Relaxed point defects in Zn4Ta2O9 (P-3c1)

Each is one defect in a periodic cell, named by the atoms that it adds and removes. Nearby atoms may have rearranged, and its site needn't be the most stable one. Unless it was free, the lattice is the bulk crystal's, which may come from another functional.

Se in place of one Ta atom (O72SeTa15Zn32, charge +1), loosely relaxed in r2SCAN:
120
Lattice="10.3434 0 0 5.1717 8.9576 0 0 0 14.153" pbc="T T T"
Zn 5.173 2.985 0.235
Zn 10.333 2.938 0.253
Zn 7.724 7.499 0.252
Zn 12.979 7.477 0.252
O 3.47 0.116 1.167
O 6.157 1.418 1.184
O 3.322 2.918 1.183
O 8.511 2.947 1.168
O 6.037 4.622 1.186
O 11.2 4.554 1.194
O 3.537 5.894 1.167
O 8.685 5.939 1.192
O 11.146 7.425 1.189
O 8.793 0.087 1.329
O 0.851 1.301 1.328
O 5.873 7.567 1.327
Ta 7.762 4.487 1.988
Ta 12.92 4.476 1.987
Ta 10.35 8.949 1.986
Se 5.174 8.955 2.136
Zn 2.581 1.494 2.738
Zn 7.76 1.487 2.74
Zn 5.176 5.977 2.739
Zn 10.343 5.971 2.803
O 6.647 0.003 3.536
O 9.635 1.235 3.468
O 4.421 1.282 3.516
O 1.853 3.198 3.536
O 7.025 3.187 3.518
O 4.071 4.489 3.517
O 9.241 4.466 3.518
O 7.016 5.755 3.537
O 12.197 5.769 3.517
O 9.593 7.679 3.516
O 14.799 7.728 3.467
O 6.595 8.953 3.467
Zn 5.172 2.985 4.251
Zn 10.357 2.994 4.274
Zn 7.759 7.45 4.275
Zn 12.915 7.47 4.276
Ta 0.001 -0.001 5.116
Ta 5.165 0.009 5.071
Ta 2.597 4.481 5.072
Ta 7.755 4.467 5.073
O 8.72 3.018 5.847
O 13.711 6.043 5.846
O 8.598 8.853 5.843
O 5.932 1.534 5.879
O 11.118 1.539 5.856
O 3.534 3.052 5.88
O 6.049 4.371 5.881
O 11.227 4.379 5.877
O 8.523 6.003 5.878
O 6.117 7.516 5.856
O 11.28 7.532 5.877
O 13.795 8.859 5.858
Zn 10.343 5.971 6.838
Zn 2.595 1.496 6.853
Zn 7.749 1.497 6.856
Zn 5.172 5.962 6.854
Zn 5.172 2.986 7.301
Zn 10.34 2.994 7.319
Zn 7.768 7.463 7.317
Zn 12.924 7.456 7.318
O 1.707 0.097 8.261
O 6.892 0.101 8.261
O 4.231 1.428 8.254
O 9.406 1.427 8.262
O 1.816 2.936 8.262
O 6.992 2.947 8.257
O 4.295 4.579 8.255
O 9.465 4.583 8.267
O 6.81 5.916 8.262
O 11.986 5.903 8.266
O 4.405 7.429 8.262
O 9.583 7.426 8.266
Ta 5.177 0.006 9.071
Ta 2.59 4.47 9.072
Ta 7.749 4.479 9.072
Ta 5.173 8.956 9.082
Zn 2.585 1.488 9.888
Zn 7.763 1.494 9.89
Zn 5.169 5.974 9.889
Zn 10.344 5.971 9.879
O 3.708 0.009 10.618
O 8.869 -0.001 10.633
O 0.738 1.278 10.633
O 5.923 1.277 10.617
O 3.318 3.187 10.618
O 8.486 3.204 10.62
O 6.277 4.49 10.618
O 11.444 4.468 10.622
O 3.326 5.743 10.619
O 8.491 5.771 10.621
O 5.912 7.677 10.633
O 11.098 7.674 10.62
Zn 5.172 2.985 11.349
Zn 10.322 2.983 11.343
Zn 12.945 7.445 11.342
Zn 7.768 7.487 11.342
Ta 0.001 -0.001 12.181
Ta 7.753 4.518 12.164
Ta 12.899 4.453 12.163
Ta 10.382 8.942 12.163
O 4.442 1.529 12.956
O 9.57 1.531 12.99
O 11.973 3.02 13.012
O 6.8 3.079 12.957
O 4.278 4.345 12.957
O 9.463 4.38 12.958
O 6.975 6.035 13.013
O 12.163 6.002 12.959
O 9.409 7.53 12.957
O 14.578 7.519 12.988
O 6.888 8.861 12.988
O 12.087 8.857 13.01
Zn 2.639 1.477 13.873
Zn 7.746 1.545 13.875
Zn 5.134 5.933 13.875
Zn 10.344 5.971 13.917

Se in place of one Ta atom (O72SeTa15Zn32, charge -1), loosely relaxed in r2SCAN:
120
Lattice="10.3434 0 0 5.1717 8.9576 0 0 0 14.153" pbc="T T T"
Zn 5.171 2.985 0.24
Zn 10.327 2.982 0.226
Zn 7.762 7.48 0.229
Zn 12.94 7.455 0.235
O 8.72 0.116 1.084
O 0.896 1.338 1.081
O 5.881 7.515 1.083
O 3.463 0.103 1.195
O 6.136 1.428 1.18
O 3.337 2.926 1.182
O 8.525 2.952 1.196
O 6.037 4.605 1.18
O 11.211 4.564 1.191
O 3.53 5.907 1.199
O 8.691 5.925 1.195
O 11.127 7.426 1.194
Se 10.339 0.002 1.828
Ta 5.183 0.007 2.002
Ta 2.583 4.462 2.002
Ta 7.742 4.489 2.003
Zn 2.543 1.432 2.832
Zn 7.835 1.483 2.823
Zn 5.14 6.04 2.834
Zn 10.342 5.973 2.821
O 6.665 0.008 3.516
O 4.439 1.283 3.533
O 1.848 3.18 3.517
O 7.018 3.204 3.533
O 4.06 4.47 3.536
O 9.224 4.495 3.544
O 12.182 5.742 3.542
O 7.001 5.769 3.519
O 9.622 7.681 3.543
O 1.587 0.022 3.73
O 9.525 1.373 3.75
O 4.394 7.569 3.743
Zn 5.176 2.986 4.252
Zn 10.358 3.014 4.318
Zn 7.765 7.447 4.317
Zn 12.901 7.46 4.312
Ta 10.34 0.006 5.017
Ta 5.179 0.01 5.079
Ta 2.595 4.465 5.081
Ta 7.747 4.481 5.08
O 5.957 1.545 5.88
O 3.53 3.026 5.884
O 6.028 4.388 5.879
O 11.209 4.376 5.869
O 8.532 6.021 5.871
O 11.295 7.517 5.867
O 11.095 1.535 5.978
O 8.661 3.096 5.957
O 13.677 5.953 5.953
O 6.134 7.545 5.968
O 13.815 8.84 5.981
O 8.693 8.869 5.952
Zn 2.566 1.486 6.832
Zn 7.773 1.479 6.831
Zn 5.182 6.002 6.822
Zn 10.344 5.972 6.838
Zn 5.172 2.987 7.287
Zn 10.346 2.967 7.305
Zn 7.742 7.473 7.302
Zn 12.946 7.475 7.304
O 1.733 0.11 8.318
O 6.875 0.096 8.285
O 4.234 1.444 8.28
O 9.382 1.443 8.32
O 6.977 2.942 8.28
O 1.82 2.954 8.288
O 4.308 4.57 8.281
O 9.482 4.577 8.278
O 6.824 5.904 8.283
O 11.984 5.921 8.274
O 4.407 7.4 8.317
O 9.57 7.416 8.273
Ta 0.002 0 9.072
Ta 5.161 -0.001 9.07
Ta 2.593 4.488 9.071
Ta 7.763 4.469 9.07
Zn 2.585 1.494 9.87
Zn 7.758 1.49 9.871
Zn 5.174 5.972 9.866
Zn 10.343 5.971 9.873
O 3.698 0.001 10.622
O 0.74 1.279 10.62
O 5.914 1.278 10.623
O 3.324 3.194 10.625
O 8.494 3.199 10.623
O 6.28 4.483 10.624
O 11.451 4.482 10.624
O 3.325 5.754 10.623
O 8.499 5.76 10.625
O 5.911 7.675 10.621
O 11.082 7.672 10.622
O 14.039 8.956 10.621
Zn 5.172 2.985 11.345
Zn 10.343 2.985 11.346
Zn 7.757 7.466 11.347
Zn 12.931 7.464 11.349
Ta 5.173 8.956 12.148
Ta 7.758 4.484 12.162
Ta 12.926 4.475 12.162
Ta 10.346 8.954 12.161
O 9.575 1.549 12.928
O 14.561 7.516 12.933
O 6.9 8.848 12.928
O 4.406 1.533 12.965
O 6.813 3.047 12.965
O 11.983 3.042 12.967
O 4.298 4.371 12.966
O 9.469 4.385 12.967
O 6.988 6.015 12.969
O 12.156 6.007 12.969
O 9.408 7.521 12.969
O 12.061 8.852 12.961
Zn 2.589 1.482 13.906
Zn 7.764 1.499 13.904
Zn 5.161 5.972 13.906
Zn 10.344 5.971 13.943

Se in place of one Ta atom (O72SeTa15Zn32, atomic moments summing to 0.9 μB), loosely relaxed in r2SCAN:
120
Lattice="10.3434 0 0 5.1717 8.9576 0 0 0 14.153" pbc="T T T"
Zn 5.172 2.986 0.235
Zn 10.331 2.961 0.246
Zn 7.744 7.487 0.247
Zn 12.96 7.467 0.25
O 3.47 0.108 1.189
O 8.734 0.107 1.221
O 0.894 1.341 1.218
O 6.145 1.426 1.183
O 3.334 2.924 1.184
O 8.517 2.953 1.189
O 6.036 4.608 1.185
O 11.208 4.562 1.196
O 3.53 5.899 1.19
O 8.691 5.928 1.199
O 11.135 7.426 1.198
O 5.887 7.512 1.219
Se 0.003 -0.001 1.997
Ta 5.185 0.003 1.999
Ta 2.582 4.466 1.999
Ta 7.748 4.489 2
Zn 2.572 1.467 2.798
Zn 7.791 1.491 2.795
Zn 5.156 5.998 2.801
Zn 10.343 5.972 2.809
O 6.654 0.009 3.533
O 4.434 1.283 3.533
O 1.854 3.19 3.534
O 7.02 3.197 3.535
O 4.063 4.477 3.535
O 9.23 4.486 3.538
O 7.007 5.759 3.536
O 12.186 5.752 3.536
O 9.611 7.679 3.536
O 1.515 0.001 3.582
O 9.584 1.316 3.592
O 4.415 7.644 3.587
Zn 5.173 2.986 4.27
Zn 10.352 3.002 4.271
Zn 7.762 7.453 4.272
Zn 12.914 7.464 4.268
Ta 5.17 0.007 5.082
Ta 10.341 0.004 5.072
Ta 2.593 4.476 5.083
Ta 7.754 4.474 5.083
O 5.942 1.539 5.887
O 11.109 1.531 5.911
O 3.531 3.043 5.89
O 8.693 3.054 5.905
O 6.04 4.377 5.887
O 11.214 4.374 5.875
O 8.524 6.017 5.876
O 13.695 6.004 5.9
O 6.115 7.53 5.903
O 11.292 7.525 5.874
O 8.641 8.861 5.901
O 13.808 8.856 5.913
Zn 2.582 1.493 6.847
Zn 7.759 1.49 6.848
Zn 5.174 5.976 6.843
Zn 10.343 5.972 6.838
Zn 5.171 2.986 7.31
Zn 10.344 2.982 7.31
Zn 7.754 7.467 7.307
Zn 12.933 7.467 7.308
O 1.717 0.102 8.29
O 6.884 0.099 8.273
O 4.23 1.434 8.274
O 9.396 1.435 8.292
O 1.817 2.946 8.275
O 6.987 2.945 8.274
O 4.3 4.577 8.274
O 9.472 4.583 8.274
O 6.816 5.911 8.271
O 11.984 5.91 8.27
O 4.405 7.417 8.289
O 9.577 7.422 8.271
Ta 5.17 0.001 9.076
Ta 2.588 4.48 9.076
Ta 7.757 4.477 9.076
Ta 5.172 8.957 9.085
Zn 2.586 1.491 9.879
Zn 7.76 1.494 9.88
Zn 5.169 5.973 9.878
Zn 10.343 5.972 9.878
O 3.7 0.003 10.624
O 8.866 0.002 10.631
O 0.741 1.279 10.631
O 5.918 1.278 10.624
O 3.321 3.191 10.624
O 8.493 3.201 10.624
O 6.278 4.487 10.624
O 11.448 4.477 10.625
O 3.323 5.753 10.624
O 8.495 5.765 10.625
O 5.91 7.674 10.631
O 11.088 7.674 10.625
Zn 5.172 2.986 11.346
Zn 10.335 2.984 11.349
Zn 7.76 7.474 11.349
Zn 12.935 7.459 11.351
Ta 0.001 -0.001 12.167
Ta 7.754 4.497 12.167
Ta 12.917 4.466 12.167
Ta 10.361 8.952 12.167
O 4.416 1.531 12.966
O 9.574 1.538 12.968
O 11.981 3.034 12.992
O 6.811 3.057 12.966
O 4.292 4.367 12.966
O 9.466 4.38 12.969
O 6.983 6.022 12.994
O 12.162 6.007 12.969
O 9.406 7.527 12.97
O 14.569 7.522 12.97
O 6.89 8.853 12.968
O 12.07 8.856 12.991
Zn 2.601 1.478 13.911
Zn 7.762 1.512 13.911
Zn 5.153 5.965 13.913
Zn 10.345 5.971 13.932
